Relaxed structures from a DFT study of F on O's site in amorphous InGaZnO4 (cooled at 3 K/ps)

They can include metastable forms and reference structures, such as a clean host or a free molecule. Learned potentials proposed many of the starting structures, and made any amorphous part.

A periodic cell (1 F, 24 Ga, 24 In, 95 O and 24 Zn atoms, charge +1), relaxed in r2SCAN:
168
Lattice="12.899 0 0 0 12.899 0 0 0 12.899" pbc="T T T"
O 11.236 3.413 0.018
O 5.2 3.829 0.23
O 7.843 4.638 0.219
O 5.428 6.625 0.204
O 1.772 2.875 0.295
O 2.238 7.801 0.527
O 8.056 8.147 0.513
O 10.999 8.616 0.494
O 0.226 5.267 0.787
O 8.676 10.976 0.764
Ga 9.639 7.38 0.878
Ga 6.246 5.152 1.038
Zn 2.085 0.902 1.057
O 6.912 1.711 1.103
In 4.383 8.377 1.148
O 3.311 10.306 1.135
Ga 5.219 1.087 1.247
Zn 3.537 3.513 1.163
Zn 1.47 9.637 1.202
In 8.412 0.191 1.343
In 9.757 4.367 1.343
In 12.872 3.292 1.446
Zn 10.388 10.203 1.408
O 5.31 12.145 1.589
Ga 11.566 0.18 1.732
In 1.762 6.205 1.8
Zn 7.566 9.549 1.886
O 3.683 1.745 2.013
O 0.183 1.25 2.076
O 10.121 1.203 2.181
O 9.625 6.38 2.444
Ga 3.742 11.517 2.425
O 2.93 4.686 2.49
O 5.808 9.092 2.587
O 11.292 11.456 2.561
O 2.21 12.498 2.729
O 11.39 3.977 2.791
O 6.107 5.463 2.818
O 3.39 7.379 2.846
O 8.605 3.676 2.928
O 9.281 9.38 2.958
O 1.194 9.609 3.083
O 8.024 12.145 3.188
O 0.728 6.781 3.519
Ga 1.105 0.761 3.681
O 5.654 1.446 3.689
Zn 10.104 2.466 3.687
Zn 11.974 5.592 3.657
Zn 7.177 2.587 3.845
In 7.969 5.521 3.766
In 4.186 5.654 3.868
Zn 9.996 7.95 3.986
Ga 2.016 8.177 3.978
In 9.675 11.2 4.036
Zn 6.275 12.502 3.954
Ga 3.885 1.999 4.123
O 1.954 2.286 4.086
O 4.583 11.297 4.09
Ga 5.09 9.416 4.239
In 0.167 10.484 4.63
O 12.773 12.642 4.608
O 4.112 3.688 4.895
O 3.476 8.89 4.939
O 8.667 1.934 5.006
O 11.272 6.883 5.004
O 8.458 7.059 5.04
O 11.086 9.932 5.07
O 11.41 2.157 5.216
O 7.244 4.133 5.206
O 0.026 4.583 5.308
Zn 1.931 3.809 5.367
O 6.383 9.257 5.508
O 5.215 6.277 5.592
Zn 3.369 11.936 5.561
Ga 11.513 0.443 5.718
O 3.58 0.908 5.73
O 2.377 5.8 5.668
O 0.967 8.583 5.701
O 6.966 12.365 5.796
O 9.944 12.436 5.835
In 0.357 6.602 5.935
Zn 5.584 4.218 6.019
Zn 6.742 7.424 6.021
Ga 8.367 0.547 6.145
O 1.571 11.195 6.133
Ga 11.679 3.651 6.203
Zn 9.827 6.543 6.351
Zn 8.441 3.404 6.517
O 10.102 4.599 6.504
In 2.642 9.336 6.832
Zn 11.014 9.465 6.891
In 6.307 10.784 6.895
O 4.186 10.866 6.986
O 1.825 2.923 7.198
In 3.749 5.992 7.193
F 12.388 0.531 7.433
Ga 3.042 1.553 7.391
O 7.905 1.6 7.617
O 7.443 6.961 7.767
O 10.306 7.903 7.794
O 5.313 4.651 7.852
O 0.017 6.23 8.001
O 3.56 7.858 7.954
O 11.866 10.738 8.015
O 11.945 3.415 8.052
In 0.866 11.757 8.085
O 7.803 10.177 8.205
O 4.552 2.048 8.352
O 8.403 4.127 8.473
Zn 10.36 4.639 8.519
O 2.566 0.14 8.603
Zn 6.188 1.046 8.554
In 0.98 4.386 8.552
O 5.789 12.074 8.705
O 2.238 10.307 8.792
Ga 4.004 11.299 8.841
O 2.96 4.971 8.905
In 8.527 8.281 8.89
Zn 11.756 1.768 9.003
In 6.764 5.504 9.114
Zn 11.745 7.235 9.204
Ga 8.499 2.495 9.345
Ga 4.306 3.66 9.259
O 5.107 9.748 9.395
O 9.962 1.393 9.635
Ga 4.212 8.176 9.634
Ga 6.75 10.594 9.725
Ga 11.303 10.74 9.778
O 10.73 5.636 10.102
O 7.138 1.583 10.238
O 0.107 11.588 10.247
O 5.337 6.897 10.287
O 11.417 8.932 10.291
O 3.09 2.765 10.539
O 5.731 4.121 10.458
O 9.819 11.416 10.544
O 0.499 4.236 10.599
O 8.014 6.5 10.551
O 7.825 9.177 10.624
Zn 8.457 0.025 10.694
O 12.495 1.543 10.722
O 2.759 8.395 10.763
O 3.648 11.559 10.758
In 3.236 0.752 10.868
In 1.907 10.341 10.913
O 8.962 3.468 11.06
O 7.003 11.625 11.244
Ga 9.135 5.284 11.269
O 0.144 7.106 11.42
Ga 0.057 0.008 11.595
Ga 1.958 3.769 11.575
Zn 4.716 5.38 11.616
In 10.584 1.817 11.732
Ga 1.98 7.072 11.744
In 12.067 5.236 11.84
In 6.71 7.807 11.807
Zn 8.671 10.467 11.843
O 2.783 5.423 11.933
Ga 12.16 8.658 11.968
In 7.016 2.745 12.088
O 1.763 0.034 12.243
O 4.76 0.679 12.318
O 8.811 0.996 12.353
O 0.537 9.915 12.431
In 5.181 11.428 12.4
O 5.443 9.372 12.5
O 10.188 5.937 12.693
O 11.584 0.041 12.801

A periodic cell (1 F, 24 Ga, 24 In, 95 O and 24 Zn atoms, charge +1), relaxed in HSE06:
168
Lattice="12.899 0 0 0 12.899 0 0 0 12.899" pbc="T T T"
O 11.227 3.421 0.012
O 5.218 3.832 0.224
O 7.851 4.627 0.247
O 5.448 6.629 0.211
O 1.766 2.89 0.297
O 2.26 7.778 0.535
O 8.066 8.174 0.48
O 10.992 8.621 0.483
O 0.24 5.261 0.787
O 8.676 10.986 0.754
Ga 9.633 7.384 0.853
Ga 6.252 5.152 1.04
Zn 2.087 0.921 1.053
O 6.905 1.677 1.06
Ga 5.21 1.068 1.176
Zn 3.547 3.506 1.163
In 4.396 8.374 1.164
Zn 1.482 9.623 1.213
O 3.315 10.27 1.187
In 8.422 0.191 1.34
In 9.756 4.38 1.35
In 12.858 3.294 1.425
Zn 10.381 10.208 1.409
O 5.294 12.137 1.543
Ga 11.565 0.197 1.73
In 1.771 6.199 1.804
Zn 7.576 9.553 1.882
O 3.711 1.737 1.987
O 0.179 1.269 2.08
O 10.118 1.21 2.18
O 9.591 6.397 2.425
Ga 3.753 11.526 2.42
O 2.966 4.707 2.472
O 5.818 9.088 2.593
O 11.275 11.479 2.551
O 2.221 12.506 2.715
O 11.391 3.992 2.769
O 6.114 5.463 2.818
O 8.613 3.688 2.938
O 3.396 7.381 2.861
O 9.286 9.397 2.97
O 1.151 9.591 3.092
O 8.04 12.159 3.185
O 0.751 6.767 3.519
Ga 1.119 0.763 3.666
O 5.659 1.459 3.727
Zn 10.099 2.468 3.689
Zn 12.004 5.582 3.665
In 7.96 5.513 3.768
Zn 7.18 2.6 3.878
In 4.197 5.656 3.86
Zn 9.97 7.917 3.951
Ga 2.014 8.181 3.975
In 9.689 11.213 4.029
Zn 6.295 12.523 3.967
Ga 3.899 2 4.144
O 1.979 2.275 4.083
O 4.6 11.314 4.08
Ga 5.09 9.431 4.233
In 0.178 10.482 4.648
O 12.797 12.646 4.606
O 4.11 3.698 4.894
O 3.465 8.932 4.921
O 8.668 1.948 5.033
O 11.283 6.893 4.988
O 8.453 7.04 5.038
O 11.103 9.98 5.087
O 11.406 2.164 5.222
O 7.243 4.147 5.222
O 0.019 4.584 5.313
Zn 1.934 3.801 5.38
O 6.361 9.259 5.517
O 5.192 6.282 5.589
Zn 3.378 11.932 5.566
Ga 11.529 0.448 5.701
O 3.569 0.905 5.745
O 2.362 5.789 5.701
O 0.983 8.567 5.708
O 6.993 12.355 5.804
O 9.954 12.458 5.816
In 0.364 6.597 5.94
Zn 5.576 4.238 6.021
Zn 6.731 7.422 6.02
O 1.571 11.183 6.141
Ga 8.377 0.553 6.16
Ga 11.679 3.654 6.212
Zn 9.851 6.55 6.332
Zn 8.442 3.415 6.531
O 10.111 4.608 6.52
In 2.653 9.329 6.824
Zn 10.999 9.495 6.899
In 6.301 10.792 6.887
O 4.187 10.859 6.992
O 1.815 2.918 7.211
In 3.738 5.99 7.201
F 12.386 0.52 7.423
Ga 3.032 1.551 7.402
O 7.903 1.588 7.636
O 7.404 6.963 7.781
O 10.281 7.921 7.794
O 5.3 4.665 7.856
O 3.561 7.855 7.95
O 0.002 6.22 7.994
O 11.873 10.744 8.035
O 11.946 3.409 8.054
In 0.871 11.742 8.084
O 7.78 10.174 8.193
O 4.544 2.052 8.353
O 8.401 4.122 8.485
Zn 10.362 4.623 8.53
O 2.552 0.134 8.605
Zn 6.178 1.045 8.579
In 0.972 4.388 8.557
O 5.775 12.067 8.707
O 2.234 10.297 8.781
Ga 3.999 11.284 8.845
O 2.946 4.959 8.896
In 8.493 8.284 8.863
Zn 11.748 1.753 8.993
In 6.751 5.501 9.123
Zn 11.729 7.236 9.196
Ga 4.294 3.66 9.259
Ga 8.488 2.491 9.356
O 5.094 9.745 9.406
O 9.958 1.41 9.647
Ga 4.203 8.17 9.632
Ga 6.739 10.586 9.714
Ga 11.317 10.735 9.794
O 10.734 5.633 10.109
O 7.138 1.589 10.26
O 5.332 6.907 10.296
O 11.453 8.931 10.296
O 0.117 11.582 10.258
O 5.716 4.128 10.447
O 3.08 2.75 10.537
O 9.824 11.399 10.544
O 0.498 4.239 10.602
O 7.997 6.482 10.56
O 7.811 9.162 10.6
Zn 8.463 0.022 10.715
O 12.481 1.534 10.715
O 2.74 8.378 10.747
O 3.618 11.543 10.756
In 3.218 0.74 10.854
In 1.897 10.314 10.892
O 8.948 3.476 11.07
O 7.001 11.609 11.23
Ga 9.145 5.288 11.26
O 0.149 7.096 11.45
Ga 0.062 0.013 11.592
Ga 1.96 3.766 11.57
Zn 4.722 5.383 11.624
In 10.593 1.82 11.731
In 12.074 5.237 11.847
Ga 1.985 7.063 11.754
In 6.7 7.813 11.8
Zn 8.661 10.45 11.833
O 2.787 5.416 11.917
Ga 12.172 8.65 11.977
In 7.04 2.763 12.096
O 1.761 0.065 12.236
O 4.75 0.647 12.271
O 8.843 0.991 12.361
O 0.562 9.893 12.428
In 5.179 11.414 12.369
O 5.429 9.367 12.501
O 10.187 5.933 12.691
O 11.603 0.059 12.805

A periodic cell (1 F, 24 Ga, 24 In, 95 O and 24 Zn atoms, charge -1), relaxed in r2SCAN:
168
Lattice="12.899 0 0 0 12.899 0 0 0 12.899" pbc="T T T"
O 5.374 6.613 0.23
O 1.727 2.821 0.308
O 5.127 3.831 0.292
O 7.758 4.647 0.362
O 2.195 7.8 0.5
O 10.962 8.549 0.506
O 8.014 8.113 0.555
O 8.706 10.928 0.736
O 0.162 5.216 0.815
O 6.9 1.607 0.924
Ga 9.593 7.319 0.895
Zn 2.016 0.822 1.053
Ga 6.166 5.168 1.112
Ga 5.205 1.045 1.246
Zn 3.465 3.46 1.216
In 4.346 8.36 1.162
Zn 1.423 9.63 1.16
O 3.275 10.29 1.158
In 8.439 0.157 1.298
In 9.681 4.298 1.34
In 12.808 3.224 1.431
Zn 10.384 10.131 1.434
O 5.271 12.105 1.586
Ga 11.567 0.113 1.756
In 1.73 6.181 1.76
Zn 7.571 9.556 1.907
O 3.653 1.687 2.018
O 0.164 1.212 2.12
O 10.115 1.131 2.222
Ga 3.709 11.504 2.448
O 2.878 4.674 2.512
O 9.59 6.32 2.459
O 5.798 9.086 2.579
O 11.283 11.378 2.581
O 11.342 3.903 2.784
O 3.346 7.359 2.818
O 2.172 12.467 2.756
O 6.073 5.504 2.884
O 8.597 3.614 2.982
O 9.28 9.338 3.02
O 1.12 9.575 3.049
O 8.008 12.067 3.129
O 0.685 6.757 3.474
O 5.704 1.428 3.556
Zn 11.967 5.528 3.617
Ga 1.064 0.714 3.759
Zn 10.118 2.379 3.752
In 7.961 5.484 3.788
Zn 7.18 2.567 3.927
In 4.136 5.669 3.896
Zn 6.294 12.484 3.94
Ga 1.978 8.163 3.95
Ga 3.927 1.961 4.096
O 1.988 2.206 4.147
Zn 9.965 7.923 4.099
In 9.676 11.178 4.068
O 4.591 11.298 4.091
Ga 5.089 9.419 4.233
In 0.104 10.427 4.638
O 12.688 12.568 4.589
O 4.169 3.671 4.812
O 3.464 8.889 4.891
O 11.25 6.771 4.994
O 8.659 1.935 5.089
O 8.47 6.962 5.138
O 11.43 2.04 5.274
Zn 1.984 3.812 5.33
O 7.238 4.119 5.259
O 0.06 4.533 5.252
O 11.042 9.91 5.263
O 6.39 9.251 5.492
O 2.387 5.843 5.603
O 5.18 6.265 5.618
Zn 3.377 11.978 5.558
O 3.847 0.913 5.721
O 0.965 8.54 5.653
O 6.954 12.36 5.791
O 9.898 12.405 5.792
Ga 11.569 0.334 5.912
In 0.329 6.569 5.911
Zn 5.556 4.226 6.041
Zn 6.713 7.407 6.037
O 1.602 11.148 6.05
Ga 8.374 0.513 6.194
Ga 11.783 3.554 6.205
Zn 9.894 6.399 6.423
Zn 8.465 3.41 6.569
F 1.339 0.918 6.722
O 10.207 4.457 6.672
In 2.63 9.349 6.788
In 6.295 10.774 6.897
O 4.186 10.879 6.984
O 2.305 3.3 7.238
In 3.675 5.966 7.216
Zn 10.849 9.786 7.175
Ga 3.093 1.6 7.309
O 7.938 1.493 7.714
O 12.01 12.874 7.662
O 10.232 7.802 7.79
O 5.231 4.661 7.867
O 7.203 7.072 7.858
O 3.537 7.868 7.917
O 12.279 3.273 7.98
O 0.04 6.237 7.995
In 1.01 12.043 7.952
O 7.769 10.162 8.221
O 4.602 2.079 8.341
O 8.238 4.147 8.453
Zn 6.163 1.015 8.557
In 1.062 4.442 8.599
O 2.797 0.144 8.718
Zn 10.525 4.162 8.686
O 2.152 10.379 8.678
O 5.793 12.044 8.741
Zn 11.922 1.512 8.816
In 8.506 8.255 8.893
Ga 3.983 11.324 8.853
O 2.984 5.139 9.117
In 6.691 5.512 9.13
Zn 11.624 7.163 9.137
Ga 4.235 3.662 9.256
Ga 8.385 2.553 9.376
O 5.057 9.728 9.393
O 10.205 2.223 9.474
Ga 11.077 10.649 9.479
Ga 4.174 8.148 9.611
Ga 6.705 10.552 9.746
O 10.721 5.492 10.088
O 12.874 11.443 10.092
O 7.115 1.537 10.278
O 5.283 6.896 10.342
O 11.257 8.864 10.288
O 3.034 2.742 10.53
O 5.655 4.116 10.5
O 7.983 6.518 10.55
O 9.755 11.511 10.473
O 12.471 1.343 10.642
O 0.466 4.192 10.629
O 7.81 9.17 10.641
O 2.653 8.348 10.666
In 1.767 10.279 10.765
O 3.551 11.452 10.787
Zn 8.239 12.88 10.818
In 3.146 0.698 10.866
O 8.693 3.525 11.119
Ga 9.132 5.291 11.192
O 6.891 11.55 11.312
O 0.085 7.085 11.435
Ga 12.86 12.689 11.536
In 10.644 1.799 11.608
Ga 1.932 3.74 11.601
Zn 4.631 5.403 11.634
Ga 1.923 7.059 11.722
In 6.685 7.8 11.831
Zn 8.712 10.471 11.799
In 12.034 5.215 11.858
Ga 12.068 8.652 11.926
O 2.709 5.407 12.033
In 6.864 2.868 12.079
O 1.664 12.867 12.221
O 4.625 0.624 12.34
O 8.952 0.935 12.312
O 0.471 9.896 12.385
In 5.034 11.365 12.419
O 5.365 9.317 12.49
O 10.125 5.892 12.681
O 11.591 12.858 12.832
O 11.182 3.368 12.886

A periodic cell (1 F, 24 Ga, 24 In, 95 O and 24 Zn atoms, charge -1), relaxed in HSE06:
168
Lattice="12.899 0 0 0 12.899 0 0 0 12.899" pbc="T T T"
O 5.39 6.617 0.235
O 1.722 2.839 0.307
O 5.143 3.838 0.282
O 7.768 4.636 0.388
O 2.214 7.778 0.511
O 8.02 8.13 0.525
O 10.95 8.56 0.496
O 8.693 10.939 0.734
O 0.179 5.21 0.809
O 6.894 1.586 0.889
Ga 9.586 7.325 0.873
Zn 2.019 0.845 1.045
Ga 6.173 5.169 1.111
Ga 5.197 1.025 1.176
Zn 3.474 3.458 1.213
In 4.356 8.356 1.178
Zn 1.435 9.616 1.17
O 3.279 10.259 1.198
In 8.446 0.162 1.299
In 12.797 3.229 1.411
In 9.684 4.312 1.352
Zn 10.368 10.142 1.435
O 5.255 12.097 1.539
Ga 11.566 0.131 1.754
In 1.734 6.177 1.768
Zn 7.576 9.551 1.903
O 3.682 1.683 1.986
O 0.163 1.232 2.12
O 10.115 1.148 2.212
O 9.558 6.346 2.449
Ga 3.719 11.512 2.439
O 2.91 4.696 2.493
O 5.804 9.079 2.587
O 11.263 11.404 2.569
O 2.184 12.477 2.738
O 11.348 3.921 2.764
O 3.351 7.363 2.835
O 6.072 5.499 2.883
O 8.61 3.629 2.994
O 9.283 9.354 3.033
O 1.09 9.561 3.06
O 8.031 12.095 3.135
O 0.705 6.746 3.477
O 5.71 1.437 3.585
Zn 11.995 5.517 3.635
Ga 1.079 0.718 3.741
Zn 10.116 2.377 3.756
In 7.942 5.472 3.791
Zn 7.187 2.574 3.946
In 4.139 5.67 3.894
Zn 9.932 7.867 4.043
Ga 1.977 8.167 3.953
Zn 6.314 12.502 3.952
Ga 3.946 1.962 4.111
O 2.015 2.197 4.138
In 9.693 11.189 4.066
O 4.606 11.309 4.076
Ga 5.087 9.428 4.231
O 12.713 12.577 4.582
In 0.123 10.432 4.651
O 4.164 3.679 4.814
O 3.456 8.919 4.882
O 11.257 6.777 4.988
O 8.661 1.944 5.11
O 8.46 6.941 5.128
O 11.428 2.047 5.284
Zn 1.991 3.803 5.343
O 7.233 4.123 5.27
O 0.057 4.533 5.267
O 11.075 9.968 5.274
O 6.368 9.253 5.503
O 2.381 5.834 5.627
O 5.164 6.27 5.614
Zn 3.393 11.971 5.559
O 3.851 0.911 5.73
O 0.979 8.526 5.662
O 6.976 12.35 5.802
O 9.908 12.425 5.779
Ga 11.585 0.336 5.9
In 0.336 6.567 5.919
Zn 5.549 4.242 6.042
Zn 6.705 7.408 6.04
O 1.608 11.139 6.053
Ga 8.384 0.517 6.205
Ga 11.778 3.558 6.218
Zn 9.903 6.409 6.412
Zn 8.466 3.419 6.578
F 1.36 0.896 6.714
O 10.209 4.463 6.686
In 2.636 9.345 6.785
In 6.288 10.781 6.893
O 4.186 10.872 6.99
O 2.281 3.276 7.25
In 3.671 5.972 7.221
Zn 10.855 9.814 7.176
Ga 3.096 1.596 7.314
O 12.034 12.878 7.648
O 7.943 1.478 7.731
O 10.207 7.801 7.802
O 5.219 4.674 7.87
O 7.188 7.059 7.863
O 3.528 7.867 7.918
In 1.018 12.037 7.942
O 12.273 3.272 7.987
O 0.032 6.227 7.989
O 7.741 10.15 8.212
O 4.598 2.08 8.346
O 8.226 4.14 8.462
Zn 6.161 1.011 8.577
In 1.053 4.44 8.598
O 2.793 0.135 8.723
Zn 10.523 4.158 8.699
O 2.141 10.377 8.667
O 5.779 12.036 8.742
Zn 11.903 1.508 8.816
In 8.477 8.254 8.873
Ga 3.974 11.317 8.856
O 2.97 5.125 9.096
In 6.684 5.504 9.135
Zn 11.612 7.166 9.131
Ga 4.225 3.662 9.254
Ga 8.38 2.551 9.386
O 5.037 9.727 9.404
O 10.197 2.23 9.495
Ga 11.082 10.641 9.502
Ga 4.159 8.145 9.613
Ga 6.69 10.541 9.735
O 10.72 5.491 10.101
O 12.881 11.442 10.108
O 7.118 1.541 10.293
O 5.274 6.904 10.344
O 11.293 8.862 10.294
O 3.028 2.735 10.531
O 5.645 4.12 10.492
O 9.748 11.487 10.484
O 12.453 1.337 10.64
O 0.467 4.2 10.63
O 7.964 6.502 10.559
O 7.792 9.153 10.621
O 2.633 8.338 10.658
In 1.755 10.263 10.747
O 3.524 11.438 10.787
Zn 8.231 12.874 10.842
In 3.138 0.692 10.851
O 8.674 3.537 11.123
Ga 9.132 5.294 11.193
O 6.883 11.531 11.298
O 0.087 7.077 11.469
Ga 12.87 12.698 11.535
In 10.652 1.797 11.618
Ga 1.933 3.742 11.595
Zn 4.637 5.408 11.638
Ga 1.923 7.055 11.733
In 6.672 7.802 11.824
Zn 8.692 10.45 11.796
In 12.037 5.216 11.862
Ga 12.08 8.647 11.936
O 2.713 5.404 12.01
In 6.866 2.886 12.078
O 1.668 0 12.211
O 4.631 0.598 12.288
O 8.981 0.92 12.318
O 0.494 9.876 12.384
In 5.029 11.348 12.389
O 5.353 9.31 12.496
O 10.125 5.887 12.685
O 11.616 12.872 12.838
O 11.174 3.375 12.882

A periodic cell (24 Ga, 24 In, 96 O and 24 Zn atoms), relaxed in r2SCAN:
168
Lattice="12.899 0 0 0 12.899 0 0 0 12.899" pbc="T T T"
O 5.406 6.647 0.224
O 1.764 2.879 0.306
O 5.166 3.873 0.269
O 7.799 4.702 0.337
O 2.223 7.814 0.512
O 8.04 8.166 0.526
O 10.985 8.598 0.52
O 8.701 10.992 0.73
O 0.213 5.271 0.783
Ga 9.612 7.371 0.894
Zn 2.088 0.903 1.048
O 6.915 1.677 0.966
Ga 6.203 5.2 1.104
In 4.368 8.385 1.149
O 3.313 10.329 1.12
Ga 5.219 1.079 1.187
Zn 3.511 3.513 1.205
Zn 1.466 9.656 1.167
In 8.452 0.216 1.303
In 9.718 4.352 1.34
In 12.842 3.291 1.427
Zn 10.383 10.195 1.418
O 5.306 12.149 1.566
Ga 11.578 0.187 1.733
In 1.755 6.211 1.785
Zn 7.572 9.583 1.894
O 3.708 1.738 2.008
O 0.191 1.267 2.074
O 10.132 1.21 2.194
Ga 3.749 11.536 2.422
O 2.902 4.694 2.521
O 9.611 6.379 2.461
O 11.3 11.451 2.546
O 5.802 9.122 2.569
O 2.212 12.504 2.712
O 11.373 3.986 2.767
O 3.377 7.385 2.832
O 6.087 5.512 2.88
O 8.613 3.658 2.967
O 9.267 9.4 2.978
O 1.19 9.624 3.048
O 8.04 12.157 3.144
O 0.719 6.798 3.498
Zn 11.974 5.594 3.638
Ga 1.099 0.754 3.682
O 5.694 1.455 3.674
Zn 10.121 2.439 3.73
In 7.981 5.525 3.779
Zn 7.196 2.596 3.914
In 4.152 5.677 3.904
Zn 9.996 7.986 4.045
Ga 2.005 8.201 3.954
In 9.702 11.243 4.039
Zn 6.316 12.516 3.956
Ga 3.925 1.987 4.132
O 1.996 2.242 4.123
O 4.603 11.322 4.08
Ga 5.096 9.438 4.228
In 0.153 10.504 4.59
O 12.743 12.635 4.553
O 4.149 3.687 4.878
O 3.48 8.905 4.912
O 11.273 6.853 5.019
O 11.081 9.879 5.038
O 8.673 1.944 5.071
O 8.488 7.034 5.094
O 11.44 2.135 5.207
O 7.269 4.154 5.243
O 0.068 4.585 5.253
Zn 1.972 3.799 5.37
O 6.398 9.273 5.484
Zn 3.369 11.946 5.548
O 5.218 6.289 5.61
O 2.41 5.808 5.657
O 0.97 8.581 5.662
O 3.68 0.904 5.753
O 7.023 12.353 5.791
O 10.002 12.447 5.809
Ga 11.632 0.444 5.864
In 0.374 6.597 5.92
Zn 5.596 4.241 6.027
Zn 6.748 7.441 6.019
O 1.59 11.189 6.069
Ga 8.435 0.522 6.184
Ga 11.755 3.628 6.183
Zn 9.865 6.432 6.383
Zn 8.478 3.409 6.546
O 10.166 4.517 6.593
In 2.629 9.352 6.805
Zn 11.018 9.386 6.856
In 6.31 10.79 6.889
O 4.193 10.869 6.971
O 2.018 3.01 7.224
In 3.757 6.009 7.209
Ga 3.12 1.555 7.403
O 12.515 0.486 7.456
O 7.969 1.517 7.694
O 7.321 7.039 7.809
O 10.278 7.843 7.792
O 5.295 4.65 7.863
O 3.555 7.884 7.937
O 12.181 3.446 7.987
O 0.099 6.313 8.008
O 11.855 10.597 8.023
In 0.804 11.791 8.014
O 7.789 10.18 8.213
O 4.612 2.055 8.396
O 8.314 4.155 8.455
O 2.661 0.13 8.618
Zn 6.219 1.02 8.552
In 1.051 4.457 8.566
Zn 10.456 4.264 8.657
O 2.186 10.342 8.729
O 5.784 12.065 8.711
Ga 3.968 11.331 8.817
Zn 12.045 1.676 8.857
In 8.52 8.283 8.892
O 3.001 5.054 8.986
In 6.748 5.522 9.117
Zn 11.697 7.192 9.175
Ga 4.299 3.67 9.274
Ga 8.442 2.548 9.367
O 5.074 9.755 9.387
O 10.239 2.166 9.485
Ga 4.198 8.178 9.626
Ga 6.715 10.581 9.726
Ga 11.249 10.727 9.753
O 10.732 5.558 10.088
O 0.061 11.543 10.245
O 7.15 1.565 10.267
O 5.316 6.906 10.311
O 11.289 8.918 10.323
O 3.077 2.773 10.536
O 5.711 4.138 10.494
O 8.011 6.549 10.538
O 9.774 11.514 10.479
O 0.503 4.247 10.608
O 7.821 9.197 10.63
O 12.547 1.478 10.687
O 2.71 8.382 10.715
O 3.592 11.521 10.748
Zn 8.271 0.013 10.831
In 3.196 0.738 10.822
In 1.842 10.316 10.838
O 8.751 3.554 11.112
Ga 9.15 5.331 11.22
O 6.92 11.582 11.283
O 0.11 7.117 11.405
In 10.657 1.855 11.609
Ga 1.955 3.772 11.587
Zn 4.682 5.421 11.635
Ga 0.058 12.852 11.6
Ga 1.947 7.08 11.732
In 12.057 5.242 11.841
In 6.703 7.822 11.817
Zn 8.692 10.481 11.812
O 2.757 5.436 11.969
Ga 12.11 8.658 11.964
In 6.926 2.89 12.079
O 1.764 0.025 12.243
O 4.694 0.658 12.291
O 8.952 0.994 12.314
O 0.511 9.899 12.408
In 5.073 11.395 12.402
O 5.389 9.348 12.471
O 10.162 5.947 12.685
O 11.606 0.039 12.809
O 11.212 3.422 12.883
